Relaxed point defects in SrZrSe3 (Pnma)

Each is one defect in a periodic cell, named by the atoms that it adds and removes. Nearby atoms may have rearranged, and its site needn't be the most stable one. Unless it was free, the lattice is the bulk crystal's, which may come from another functional.

One Se vacancy (Se35Sr12Zr12, charge +2), loosely relaxed in r2SCAN:
59
Lattice="-9.0463 -3.9846 0 0 -11.954 0 0 3.9846 14.5627" pbc="T T T"
Se -3.053 -10.948 0.177
Se -3.044 -6.966 0.216
Se -3.023 -2.996 0.245
Zr -7.692 -14.941 0.376
Zr -7.465 -10.997 0.856
Zr -7.479 -6.958 0.866
Se -0.076 -9.065 1.582
Se -0.112 -4.992 1.587
Se -0.103 -0.895 1.589
Sr -4.06 -8.967 2.606
Sr -3.683 -5.047 2.611
Sr -3.636 -0.912 2.61
Se -6.391 -11.085 3.184
Se -6.415 -6.845 3.198
Se -1.892 -6.994 4.123
Se -1.873 -3.009 4.134
Se -1.874 -10.911 4.151
Sr -8.418 -8.972 4.681
Sr -8.663 -12.877 4.845
Sr -8.689 -5.04 4.859
Se -4.718 -1.032 5.643
Se -4.727 -8.962 5.705
Se -4.734 -4.94 5.652
Zr -3.057 -10.97 6.472
Zr -3.052 -6.948 6.454
Zr -3.029 -2.998 6.485
Se -7.6 -2.985 7.023
Se -7.608 -10.945 7.1
Se -7.623 -6.977 7.109
Se -1.52 -8.962 7.457
Se -1.497 -4.978 7.455
Se -1.512 -0.997 7.487
Zr -6.083 -8.947 8.119
Zr -6.093 -4.974 8.103
Zr -6.084 -1.004 8.093
Se -4.393 -10.969 8.835
Se -4.388 -6.946 8.839
Se -4.395 -2.991 8.85
Sr -0.547 -6.968 9.736
Sr -0.535 -2.993 9.878
Sr -0.552 1.002 9.865
Se -7.163 -4.97 10.445
Se -7.159 -0.999 10.431
Se -7.142 -8.971 10.467
Se -2.616 -8.953 11.394
Se -2.619 -4.984 11.397
Se -2.612 -1.004 11.418
Sr -5.026 0.992 11.917
Sr -5.083 -6.968 11.972
Sr -5.084 -2.984 11.966
Se -8.942 -10.962 12.815
Se -8.863 -6.984 13.015
Se -8.862 -2.97 13.013
Zr -1.596 -4.915 13.747
Zr -1.456 -0.998 13.714
Zr -1.591 2.92 13.744
Se -5.947 -9.031 14.398
Se -5.985 -4.975 14.406
Se -5.934 -0.935 14.443

One Sr vacancy (Se36Sr11Zr12, charge -2), relaxed in r2SCAN:
59
Lattice="-9.0463 -3.9846 0 0 -11.954 0 0 3.9846 14.5627" pbc="T T T"
Se -3.055 -10.944 0.194
Se -3.023 -6.969 0.246
Se -3.057 -3.002 0.199
Zr -7.479 -14.965 0.825
Zr -7.484 -10.96 0.83
Zr -7.446 -6.983 0.77
Se -0.133 -8.976 1.567
Se -0.124 -4.969 1.556
Se -0.154 -1.003 1.572
Sr -3.973 -12.957 2.572
Sr -3.997 -8.963 2.571
Sr -3.988 -4.986 2.578
Se -6.406 -10.965 3.194
Se -6.421 -6.971 3.172
Se -6.414 -2.985 3.193
Se -1.905 -10.951 4.121
Se -1.898 -6.977 4.128
Se -1.926 -2.991 4.121
Sr -8.502 -12.946 4.665
Sr -8.515 -8.961 4.651
Sr -8.517 -4.991 4.663
Se -4.662 -8.969 5.714
Se -4.68 -4.996 5.703
Se -4.681 -0.986 5.701
Zr -2.99 -10.974 6.473
Zr -2.993 -6.976 6.471
Zr -3.031 -2.996 6.488
Se -7.609 -10.941 7.033
Se -7.602 -6.991 7.036
Se -7.612 -2.988 7.02
Se -1.481 -8.968 7.503
Se -1.481 -4.979 7.486
Se -1.477 -1.007 7.482
Zr -6.112 -8.965 8.087
Zr -6.094 -4.946 8.121
Zr -6.093 -1.017 8.115
Se -4.4 -10.975 8.841
Se -4.411 -6.961 8.84
Se -4.413 -2.983 8.861
Sr -0.543 -6.971 9.895
Sr -0.548 -2.997 9.888
Sr -0.544 0.991 9.893
Se -7.25 -4.997 10.377
Se -7.252 -0.986 10.373
Se -7.121 -8.971 10.451
Se -2.67 -8.966 11.415
Se -2.512 -4.98 11.357
Se -2.518 -1.004 11.356
Sr -5.035 -6.796 11.966
Sr -5.044 0.817 11.961
Se -8.883 -10.969 13.027
Se -8.86 -6.973 13.016
Se -8.88 -2.978 13.01
Zr -1.555 -4.946 13.722
Zr -1.551 -1.015 13.714
Zr -1.519 2.979 13.73
Se -5.965 -8.974 14.355
Se -5.963 -4.996 14.416
Se -5.958 -0.987 14.416

One Sr vacancy (Se36Sr11Zr12, charge -1, atomic moments summing to 0.7 μB), relaxed in r2SCAN:
59
Lattice="-9.0463 -3.9846 0 0 -11.954 0 0 3.9846 14.5627" pbc="T T T"
Se -3.049 -10.943 0.212
Se -3.044 -2.994 0.214
Se -3.005 -6.964 0.266
Zr -7.484 -14.957 0.831
Zr -7.476 -10.949 0.833
Zr -7.445 -6.977 0.777
Se -0.131 -8.964 1.561
Se -0.127 -4.971 1.554
Se -0.139 -1.008 1.566
Sr -3.965 -12.955 2.608
Sr -3.986 -8.965 2.608
Sr -3.978 -4.982 2.612
Se -6.419 -10.967 3.19
Se -6.429 -6.972 3.169
Se -6.428 -2.983 3.188
Se -1.908 -10.953 4.113
Se -1.903 -6.976 4.122
Se -1.93 -2.991 4.118
Sr -8.518 -12.946 4.691
Sr -8.53 -8.96 4.675
Sr -8.53 -4.991 4.684
Se -4.681 -8.967 5.713
Se -4.696 -4.997 5.703
Se -4.689 -0.984 5.705
Zr -2.998 -10.968 6.468
Zr -3.004 -6.975 6.468
Zr -3.042 -2.998 6.49
Se -7.603 -10.939 7.044
Se -7.606 -6.986 7.043
Se -7.615 -2.991 7.028
Se -1.481 -8.965 7.49
Se -1.484 -4.981 7.476
Se -1.484 -1.006 7.469
Zr -6.11 -8.958 8.091
Zr -6.092 -4.948 8.127
Zr -6.092 -1.025 8.122
Se -4.402 -10.973 8.833
Se -4.398 -6.96 8.841
Se -4.406 -2.987 8.867
Sr -0.529 -6.967 9.867
Sr -0.531 -2.998 9.861
Sr -0.537 0.991 9.867
Se -7.25 -4.99 10.383
Se -7.256 -0.988 10.378
Se -7.118 -8.972 10.459
Se -2.661 -8.966 11.42
Se -2.512 -4.982 11.364
Se -2.513 -1.009 11.364
Sr -5.059 -6.793 11.922
Sr -5.061 0.807 11.919
Se -8.871 -10.977 13.019
Se -8.856 -6.982 13.016
Se -8.871 -2.975 13.007
Zr -1.54 -4.968 13.711
Zr -1.53 -1.01 13.704
Zr -1.516 2.977 13.725
Se -5.969 -8.981 14.347
Se -5.955 -5.001 14.399
Se -5.96 -0.992 14.402

One Zr vacancy (Se36Sr12Zr11, charge -4), relaxed in r2SCAN:
59
Lattice="-9.0463 -3.9846 0 0 -11.954 0 0 3.9846 14.5627" pbc="T T T"
Se -2.991 -10.942 0.239
Se -3.063 -6.983 0.197
Se -3.133 -3.008 0.19
Zr -7.463 -11.048 0.736
Zr -7.486 -6.878 0.732
Se -0.118 -4.987 1.507
Se -0.161 -8.861 1.569
Se -0.201 -1.126 1.569
Sr -4.139 -13.008 2.499
Sr -3.901 -8.956 2.538
Sr -4.194 -4.933 2.506
Se -6.361 -10.9 3.135
Se -6.381 -7.033 3.14
Se -6.375 -2.978 3.216
Se -1.866 -10.968 4.154
Se -1.891 -6.95 4.161
Se -1.881 -2.992 4.165
Sr -8.335 -12.992 4.487
Sr -8.331 -4.93 4.48
Sr -8.499 -8.96 4.562
Se -4.62 -8.966 5.723
Se -4.622 -4.984 5.748
Se -4.615 -0.993 5.74
Zr -2.951 -10.964 6.489
Zr -2.945 -6.986 6.499
Zr -2.935 -2.992 6.492
Se -7.587 -10.962 6.957
Se -7.592 -6.962 6.975
Se -7.609 -2.981 7.031
Se -1.466 -8.966 7.585
Se -1.455 -4.99 7.575
Se -1.462 -0.992 7.583
Zr -6.12 -8.965 8.065
Zr -6.102 -4.963 8.062
Zr -6.106 -0.978 8.067
Se -4.438 -6.981 8.845
Se -4.429 -2.985 8.842
Se -4.443 -10.943 8.854
Sr -0.682 -6.988 10.049
Sr -0.613 -2.987 9.958
Sr -0.608 1.003 9.95
Se -7.223 -8.967 10.38
Se -7.182 -4.983 10.407
Se -7.196 -0.996 10.399
Se -2.668 -0.977 11.41
Se -2.677 -9.008 11.474
Se -2.626 -4.956 11.454
Sr -4.989 -6.946 12.033
Sr -5.031 -2.998 12.028
Sr -5.19 1.006 12.164
Se -8.859 -10.977 13.005
Se -8.915 -6.934 12.962
Se -8.932 -3.02 12.967
Zr -1.362 -5.031 13.847
Zr -1.599 -0.998 13.829
Zr -1.398 3.045 13.845
Se -5.952 -8.811 14.247
Se -5.984 -4.977 14.316
Se -5.993 -1.127 14.256

One Zr vacancy (Se36Sr12Zr11, charge -3, atomic moments summing to 0.6 μB), relaxed in r2SCAN:
59
Lattice="-9.0463 -3.9846 0 0 -11.954 0 0 3.9846 14.5627" pbc="T T T"
Se -3.006 -10.953 0.232
Se -3.049 -6.968 0.243
Se -3.093 -2.974 0.224
Zr -7.443 -11.034 0.735
Zr -7.475 -6.916 0.768
Se -0.11 -4.984 1.515
Se -0.1 -1.074 1.537
Se -0.177 -8.851 1.563
Sr -4.124 -12.978 2.533
Sr -4.146 -4.933 2.548
Sr -3.888 -8.962 2.57
Se -6.376 -10.903 3.141
Se -6.374 -7.026 3.155
Se -6.424 -2.96 3.19
Se -1.877 -10.972 4.146
Se -1.897 -2.981 4.141
Se -1.9 -6.943 4.159
Sr -8.385 -12.971 4.518
Sr -8.368 -4.941 4.507
Sr -8.505 -8.957 4.591
Se -4.627 -8.97 5.721
Se -4.638 -4.985 5.727
Se -4.634 -0.991 5.727
Zr -2.959 -10.965 6.485
Zr -2.954 -6.989 6.499
Zr -2.952 -2.993 6.475
Se -7.592 -10.957 6.981
Se -7.597 -6.966 6.992
Se -7.614 -2.981 7.031
Se -1.465 -8.965 7.565
Se -1.462 -4.985 7.554
Se -1.468 -0.999 7.558
Zr -6.109 -8.964 8.072
Zr -6.106 -4.96 8.057
Zr -6.107 -0.979 8.069
Se -4.432 -6.973 8.846
Se -4.424 -2.984 8.837
Se -4.437 -10.953 8.857
Sr -0.605 -2.991 9.937
Sr -0.606 0.998 9.932
Sr -0.668 -6.985 10.041
Se -7.212 -8.966 10.39
Se -7.185 -4.989 10.399
Se -7.198 -0.997 10.404
Se -2.644 -4.961 11.445
Se -2.675 -0.985 11.424
Se -2.665 -9.011 11.469
Sr -5.018 -6.97 12.012
Sr -5.071 -3.017 11.976
Sr -5.198 0.997 12.144
Se -8.845 -10.966 13.026
Se -8.93 -6.938 12.968
Se -8.916 -3.015 12.969
Zr -1.39 -5.042 13.811
Zr -1.578 -0.969 13.808
Zr -1.407 3.039 13.828
Se -5.966 -8.841 14.263
Se -5.969 -4.991 14.302
Se -5.907 -1.174 14.276

One interstitial Se atom (Se37Sr12Zr12, charge -2), relaxed in r2SCAN:
61
Lattice="-9.0463 -3.9846 0 0 -11.954 0 0 3.9846 14.5627" pbc="T T T"
Se -3.079 -6.987 0.304
Se -3.08 -3.02 0.29
Zr -7.23 -10.891 0.652
Zr -7.233 -7.005 0.698
Zr -7.922 -14.965 0.951
Se -1.517 -10.995 1.437
Se -9.006 -8.988 1.516
Se -9.016 -12.548 1.589
Se -9.042 -5.436 1.609
Sr -4.099 -12.978 2.461
Sr -3.973 -4.975 2.584
Sr -3.726 -8.978 2.744
Se -6.216 -10.873 3.079
Se -6.22 -7.043 3.117
Se -6.446 -3.011 3.151
Se -1.793 -6.92 4.186
Se -1.85 -2.968 4.158
Se -1.645 -10.897 4.494
Sr -8.302 -12.898 4.629
Sr -8.385 -8.936 4.567
Sr -8.389 -4.994 4.657
Se -4.609 -4.97 5.716
Se -4.616 -0.974 5.734
Se -4.59 -8.969 5.759
Zr -2.891 -6.976 6.519
Zr -2.926 -2.99 6.492
Zr -2.991 -10.98 6.626
Se -7.566 -10.938 6.972
Se -7.588 -6.97 6.975
Se -7.596 -2.954 7.014
Se -1.448 -4.969 7.574
Se -1.475 -1.026 7.644
Se -1.474 -8.912 7.66
Zr -6.113 -4.946 8.046
Zr -6.124 -8.952 8.059
Zr -6.116 -0.982 8.109
Se -4.436 -6.949 8.791
Se -4.425 -2.983 8.829
Se -4.445 -10.934 8.923
Sr -0.749 -6.974 10.047
Sr -0.664 -3 10.001
Sr -0.642 1.024 10.007
Se -7.245 -4.955 10.348
Se -7.257 -9.004 10.367
Se -7.187 -0.977 10.43
Se -2.655 -9.005 11.468
Se -2.652 -4.964 11.464
Se -2.642 -0.978 11.476
Sr -5.255 -6.999 11.678
Sr -4.977 -2.937 11.912
Sr -5.036 1.017 12.082
Se -8.91 -10.987 13.007
Se -8.957 -7.049 13.022
Se -8.964 -2.948 13.03
Zr -1.421 -1.016 13.805
Zr -1.643 -5.14 14.009
Se -6.04 -4.937 13.956
Zr -1.626 3.082 14.004
Se -3.631 -7.024 14.128
Se -5.992 -0.941 14.339
Se -6.125 -9.122 14.356

One interstitial Se atom (Se37Sr12Zr12, charge -1, atomic moments summing to 0.7 μB), loosely relaxed in r2SCAN:
61
Lattice="-9.0463 -3.9846 0 0 -11.954 0 0 3.9846 14.5627" pbc="T T T"
Se -3.09 -6.988 0.31
Se -3.081 -3.01 0.298
Zr -7.266 -10.9 0.677
Zr -7.247 -7.022 0.704
Zr -7.894 -14.964 0.926
Se -1.709 -11.031 1.384
Se -9.021 -8.98 1.523
Se -9.031 -12.603 1.601
Se -9.023 -5.374 1.609
Sr -4.116 -13.016 2.548
Sr -3.979 -4.978 2.6
Sr -3.755 -8.95 2.789
Se -6.229 -10.878 3.084
Se -6.243 -7.037 3.123
Se -6.457 -3.017 3.147
Se -1.856 -2.962 4.144
Se -1.792 -6.92 4.176
Se -1.64 -10.904 4.449
Sr -8.398 -8.934 4.596
Sr -8.305 -12.902 4.665
Sr -8.383 -4.997 4.689
Se -4.623 -4.966 5.712
Se -4.627 -0.971 5.731
Se -4.591 -8.971 5.762
Zr -2.894 -6.967 6.505
Zr -2.928 -2.987 6.48
Zr -2.973 -10.978 6.609
Se -7.56 -10.935 7.002
Se -7.58 -6.972 7.004
Se -7.58 -2.957 7.036
Se -1.462 -8.915 7.627
Se -1.44 -4.964 7.556
Se -1.457 -1.025 7.617
Zr -6.106 -8.952 8.074
Zr -6.092 -4.949 8.06
Zr -6.096 -0.982 8.122
Se -4.406 -6.95 8.801
Se -4.405 -2.982 8.835
Se -4.419 -10.936 8.916
Sr -0.708 -6.972 10.002
Sr -0.636 -2.993 9.975
Sr -0.624 1.021 9.979
Se -7.236 -9.006 10.388
Se -7.226 -4.953 10.368
Se -7.182 -0.972 10.441
Se -2.644 -4.959 11.445
Se -2.656 -9.002 11.454
Se -2.64 -0.981 11.478
Sr -5.247 -7 11.663
Sr -5.004 -2.94 11.899
Sr -5.05 1.007 12.057
Se -8.942 -10.979 13.017
Se -8.952 -7.037 13.021
Se -8.96 -2.962 13.031
Zr -1.447 -1.019 13.804
Zr -1.642 -5.073 13.948
Zr -1.627 3.029 13.946
Se -6.008 -4.962 13.989
Se -3.579 -6.991 14.181
Se -6.11 -9.101 14.339
Se -5.996 -0.944 14.336

One interstitial Sr atom (Se36Sr13Zr12, charge +2), loosely relaxed in r2SCAN:
61
Lattice="-9.0463 -3.9846 0 0 -11.954 0 0 3.9846 14.5627" pbc="T T T"
Se -3.222 -6.928 0.262
Se -3.137 -10.97 0.368
Se -3.196 -2.936 0.353
Zr -7.776 -14.997 0.63
Zr -7.857 -10.794 0.698
Zr -7.42 -6.988 0.712
Sr -5.049 -12.888 1.537
Se -0.261 -8.937 1.526
Se -0.255 -4.857 1.545
Se -0.125 -1.079 1.52
Sr -3.835 -8.923 2.724
Sr -3.879 -4.955 2.73
Se -6.461 -10.825 2.973
Se -6.458 -3.026 2.961
Se -6.319 -6.967 3.054
Sr -2.571 -0.947 3.088
Se -1.788 -6.936 4.167
Se -1.475 -10.714 4.413
Se -1.52 -3.169 4.401
Sr -8.164 -12.867 4.645
Sr -8.229 -8.979 4.72
Sr -8.115 -4.975 4.747
Se -4.516 -0.969 5.582
Se -4.62 -8.969 5.718
Se -4.633 -4.935 5.733
Zr -2.9 -6.954 6.477
Zr -2.917 -10.91 6.586
Zr -2.941 -2.97 6.588
Se -7.525 -10.96 7.043
Se -7.553 -6.953 7.088
Se -7.53 -2.943 7.055
Se -1.454 -8.911 7.604
Se -1.441 -4.998 7.568
Se -1.442 -0.97 7.588
Zr -6.045 -8.928 8.101
Zr -6.057 -4.965 8.125
Zr -6.063 -0.976 8.092
Se -4.38 -6.948 8.842
Se -4.364 -10.941 8.859
Se -4.356 -2.962 8.872
Sr -0.628 -6.956 9.866
Sr -0.602 -2.976 9.85
Sr -0.596 1.019 9.904
Se -7.266 -8.963 10.358
Se -7.23 -4.951 10.422
Se -7.21 -0.983 10.391
Se -2.802 -8.968 11.413
Se -2.777 -4.977 11.427
Se -2.773 -0.953 11.406
Sr -5.219 -6.953 11.842
Sr -5.226 -10.958 11.851
Sr -5.174 -2.97 11.897
Se -0.123 -6.985 12.937
Se -0.104 -2.92 12.94
Se -0.017 1.012 13.001
Zr -1.747 -0.939 13.722
Zr -1.702 2.964 13.688
Se -6.546 -8.956 13.821
Zr -1.763 -4.902 13.761
Se -6.128 -5.017 14.202
Se -6.126 -0.961 14.195

One interstitial Sr atom (Se36Sr13Zr12, charge +1, atomic moments summing to 0.6 μB), loosely relaxed in r2SCAN:
61
Lattice="-9.0463 -3.9846 0 0 -11.954 0 0 3.9846 14.5627" pbc="T T T"
Se -3.21 -6.943 0.269
Se -3.108 -10.961 0.37
Se -3.18 -2.938 0.373
Zr -7.758 -15.084 0.623
Zr -7.801 -10.731 0.674
Zr -7.457 -6.999 0.719
Sr -5.051 -12.883 1.414
Se -0.216 -8.93 1.505
Se -0.284 -4.86 1.568
Se -0.164 -1.089 1.572
Sr -3.791 -8.93 2.71
Sr -3.865 -4.962 2.706
Se -6.401 -10.84 2.966
Se -6.278 -6.973 3.046
Se -6.401 -3.004 2.953
Sr -2.656 -0.961 3.128
Se -1.768 -6.936 4.188
Se -1.478 -10.734 4.422
Se -1.504 -3.149 4.435
Sr -8.153 -12.869 4.579
Sr -8.19 -8.97 4.658
Sr -8.084 -4.97 4.68
Se -4.517 -0.969 5.627
Se -4.606 -8.966 5.715
Se -4.62 -4.931 5.731
Zr -2.897 -6.951 6.488
Zr -2.909 -10.907 6.608
Zr -2.938 -2.976 6.614
Se -7.528 -10.957 6.998
Se -7.562 -6.945 7.046
Se -7.533 -2.945 7.018
Se -1.461 -8.909 7.635
Se -1.451 -5 7.608
Se -1.453 -0.964 7.63
Zr -6.067 -8.919 8.083
Zr -6.081 -4.964 8.109
Zr -6.086 -0.972 8.079
Se -4.399 -6.946 8.84
Se -4.395 -10.933 8.859
Se -4.384 -2.964 8.88
Sr -0.675 -6.958 9.918
Sr -0.647 -2.973 9.893
Sr -0.631 1.021 9.948
Se -7.3 -8.96 10.324
Se -7.248 -4.947 10.402
Se -7.233 -0.985 10.376
Se -2.825 -8.97 11.436
Se -2.776 -4.974 11.447
Se -2.801 -0.946 11.424
Sr -5.227 -6.949 11.848
Sr -5.256 -10.96 11.856
Sr -5.182 -2.971 11.932
Se -0.101 -7.02 12.945
Se -0.081 -2.884 12.934
Se -9.043 -2.977 12.998
Zr -1.742 -0.945 13.745
Zr -1.698 2.945 13.714
Se -6.602 -8.954 13.767
Zr -1.713 -4.886 13.785
Se -6.091 -5.003 14.179
Se -6.097 -0.967 14.19

One interstitial Zr atom (Se36Sr12Zr13, charge +4), relaxed in r2SCAN:
61
Lattice="-9.0463 -3.9846 0 0 -11.954 0 0 3.9846 14.5627" pbc="T T T"
Se -3.207 -10.965 0.234
Se -3.004 -6.954 0.225
Se -3.032 -3.008 0.209
Zr -7.101 -3.035 0.684
Zr -7.38 -10.803 0.777
Zr -7.374 -7.111 0.774
Se -0.088 -4.977 1.51
Se -9.039 -12.785 1.569
Se 0 -1.161 1.564
Zr -1.202 -10.955 1.71
Sr -4.185 -13.034 2.677
Sr -4.163 -8.87 2.68
Sr -3.876 -4.985 2.662
Se -6.442 -6.922 3.145
Se -6.441 -10.945 3.151
Se -6.473 -3.042 3.155
Se -1.959 -10.952 4.092
Se -1.893 -7.016 4.072
Se -1.903 -2.941 4.059
Sr -8.565 -8.964 4.713
Sr -8.438 -12.902 4.808
Sr -8.459 -5.027 4.815
Se -4.712 -8.98 5.708
Se -4.702 -4.982 5.681
Se -4.715 -0.976 5.72
Zr -2.989 -6.972 6.414
Zr -2.988 -2.993 6.405
Zr -3.136 -10.952 6.66
Se -7.594 -10.951 7.11
Se -7.592 -6.977 7.093
Se -7.589 -2.991 7.091
Se -1.474 -8.986 7.426
Se -1.476 -4.981 7.427
Se -1.466 -0.97 7.393
Zr -6.111 -8.929 8.096
Zr -6.007 -4.979 8.097
Zr -6.102 -1.032 8.117
Se -4.354 -6.984 8.813
Se -4.34 -2.976 8.81
Se -4.378 -10.956 8.897
Sr -0.507 -6.976 9.78
Sr -0.511 -2.982 9.765
Sr -0.486 0.995 9.789
Se -7.152 -4.968 10.418
Se -7.171 -9.014 10.458
Se -7.154 -0.967 10.474
Se -2.633 -8.929 11.341
Se -2.628 -5.025 11.342
Se -2.58 -0.999 11.337
Sr -5.19 -6.981 11.777
Sr -5.052 -2.983 11.814
Sr -5.032 0.983 11.891
Se -8.817 -6.929 12.947
Se -8.836 -3.026 12.96
Se -9.002 -10.958 13.291
Zr -1.517 -4.748 13.565
Zr -1.534 2.77 13.573
Zr -1.565 -0.993 13.672
Se -5.926 -8.926 14.285
Se -5.85 -4.971 14.261
Se -5.894 -1.084 14.263

One interstitial Zr atom (Se36Sr12Zr13, charge +3, atomic moments summing to 0.6 μB), loosely relaxed in r2SCAN:
61
Lattice="-9.0463 -3.9846 0 0 -11.954 0 0 3.9846 14.5627" pbc="T T T"
Se -3.275 -10.973 0.202
Se -3.036 -6.943 0.247
Se -3.064 -3.033 0.239
Zr -7.103 -3.046 0.698
Zr -7.409 -10.822 0.763
Zr -7.393 -7.082 0.767
Zr -1.204 -10.951 1.543
Se -0.078 -4.974 1.526
Se -0.026 -8.767 1.593
Se -0.022 -1.187 1.59
Sr -4.178 -13.029 2.662
Sr -4.156 -8.87 2.663
Sr -3.879 -4.995 2.656
Se -6.43 -10.943 3.142
Se -6.43 -6.925 3.144
Se -6.473 -3.042 3.168
Se -1.935 -10.953 4.014
Se -1.885 -7.004 4.092
Se -1.901 -2.954 4.075
Sr -8.539 -8.961 4.703
Sr -8.442 -12.909 4.777
Sr -8.468 -5.025 4.791
Se -4.698 -8.976 5.709
Se -4.681 -4.981 5.685
Se -4.703 -0.982 5.719
Zr -2.98 -6.972 6.426
Zr -2.978 -2.992 6.42
Zr -3.095 -10.953 6.586
Se -7.592 -10.953 7.1
Se -7.59 -6.977 7.088
Se -7.587 -2.988 7.084
Se -1.468 -8.986 7.426
Se -1.468 -4.983 7.441
Se -1.456 -0.97 7.4
Zr -6.107 -8.935 8.096
Zr -6.013 -4.981 8.087
Zr -6.101 -1.027 8.114
Se -4.362 -10.953 8.844
Se -4.361 -6.984 8.819
Se -4.348 -2.98 8.814
Sr -0.529 -6.978 9.811
Sr -0.526 -2.979 9.79
Sr -0.506 0.995 9.81
Se -7.145 -4.97 10.409
Se -7.172 -9.014 10.456
Se -7.157 -0.962 10.469
Se -2.593 -1.001 11.344
Se -2.611 -8.935 11.367
Se -2.607 -5.016 11.366
Sr -5.163 -6.982 11.804
Sr -5.046 -2.991 11.835
Sr -5.004 0.986 11.878
Se -8.784 -6.893 12.929
Se -8.816 -3.049 12.95
Se -0.014 -6.975 13.39
Zr -1.499 -4.671 13.615
Zr -1.537 2.704 13.633
Zr -1.555 -0.992 13.685
Se -5.895 -1.069 14.244
Se -5.936 -8.949 14.278
Se -5.881 -4.968 14.267

Se in place of one Sr atom (Se37Sr11Zr12, charge +2), loosely relaxed in r2SCAN:
60
Lattice="-9.0463 -3.9846 0 0 -11.954 0 0 3.9846 14.5627" pbc="T T T"
Se -3.131 -10.961 0.205
Se -3.148 -6.983 0.212
Se -3.153 -3.02 0.199
Zr -7.511 -6.948 0.722
Zr -7.56 -15.011 0.804
Zr -7.458 -10.96 0.831
Se -0.213 -1.024 1.516
Se -0.193 -8.978 1.648
Se -0.175 -4.984 1.633
Sr -4.049 -12.964 2.592
Sr -4.087 -8.981 2.609
Sr -4.111 -4.985 2.618
Se -6.482 -6.969 3.135
Se -6.46 -11.004 3.22
Se -6.485 -2.973 3.161
Se -1.853 -2.996 4.036
Se -1.952 -10.985 4.095
Se -1.939 -6.953 4.098
Sr -8.48 -4.962 4.616
Sr -8.57 -12.964 4.726
Sr -8.455 -8.979 4.675
Se -4.668 -8.967 5.72
Se -4.624 -4.9 5.801
Se -4.622 -1.102 5.827
Zr -2.98 -10.979 6.44
Zr -2.981 -6.977 6.433
Zr -2.767 -3.002 6.376
Se -7.554 -7.004 7.041
Se -7.58 -10.911 7.055
Se -7.538 -2.984 7.093
Se -1.448 -8.971 7.452
Se -1.415 -4.995 7.507
Se -1.394 -0.991 7.478
Zr -5.975 -8.957 8.13
Zr -6.148 -5.076 8.099
Zr -6.167 -0.87 8.109
Se -4.381 -2.966 8.788
Se -4.363 -10.97 8.866
Se -4.362 -6.953 8.867
Sr -0.407 1.035 9.745
Sr -0.435 -7.014 9.786
Sr -0.304 -2.992 9.768
Se -7.133 -8.983 10.448
Se -7.141 -4.943 10.43
Se -7.151 -1.02 10.445
Se -3.981 -2.985 11.196
Se -2.677 -8.968 11.35
Se -2.628 -4.958 11.393
Se -2.606 -1.036 11.387
Sr -5.211 -6.904 11.995
Sr -5.189 0.935 11.984
Se -9.034 -10.909 12.963
Se -8.965 -6.987 13.034
Se -9.042 -3.074 12.951
Zr -1.659 2.962 13.715
Zr -1.518 -4.963 14.011
Zr -1.508 -1.05 14.009
Se -6.072 -0.993 14.307
Se -6.052 -8.982 14.352
Se -6.036 -5.006 14.39

Se in place of one Sr atom (Se37Sr11Zr12, charge -2), relaxed in r2SCAN:
60
Lattice="-9.0463 -3.9846 0 0 -11.954 0 0 3.9846 14.5627" pbc="T T T"
Se -3.016 -10.95 0.184
Se -2.976 -6.961 0.179
Se -3.001 -3.04 0.195
Zr -7.468 -14.947 0.82
Zr -7.441 -6.99 0.798
Zr -7.429 -10.979 0.851
Se -0.12 -8.974 1.597
Se -0.091 -5 1.584
Se -0.146 -1.006 1.588
Sr -3.977 -12.964 2.542
Sr -3.96 -8.964 2.557
Sr -4 -4.997 2.562
Se -6.357 -10.993 3.224
Se -6.389 -6.959 3.212
Se -6.393 -2.98 3.204
Se -1.94 -10.974 4.136
Se -1.934 -6.942 4.145
Se -1.876 -2.992 4.137
Sr -8.55 -12.944 4.639
Sr -8.443 -8.959 4.615
Sr -8.467 -4.966 4.624
Se -4.691 -8.956 5.72
Se -4.689 -4.898 5.793
Se -4.687 -1.057 5.769
Zr -2.926 -2.978 6.443
Zr -3.033 -10.97 6.485
Zr -3.05 -6.965 6.482
Se -7.67 -10.887 6.968
Se -7.653 -6.996 7.012
Se -7.674 -2.984 6.986
Se -1.536 -8.953 7.495
Se -1.54 -4.964 7.54
Se -1.516 -0.998 7.523
Zr -6.144 -8.945 8.116
Zr -6.232 -4.99 8.122
Zr -6.263 -0.932 8.061
Se -4.469 -10.982 8.825
Se -4.465 -6.946 8.851
Se -4.652 -2.934 9.135
Sr -0.675 -6.953 9.878
Sr -0.515 -3.036 9.891
Sr -0.535 1.038 9.855
Se -7.433 -0.86 10.271
Se -7.152 -8.999 10.442
Se -7.32 -5.036 10.359
Se -2.244 -0.952 11.34
Se -2.682 -8.998 11.432
Se -2.427 -5.008 11.388
Se -4.979 -2.773 11.488
Sr -4.961 0.492 11.925
Sr -4.999 -6.737 11.997
Se -8.829 -11.004 13.026
Se -8.753 -7.007 13.037
Se -8.788 -2.936 13.028
Zr -1.477 -4.964 13.729
Zr -1.426 -1.018 13.724
Zr -1.484 2.961 13.729
Se -5.923 -9.001 14.384
Se -5.92 -5 14.488
Se -5.918 -1.006 14.514
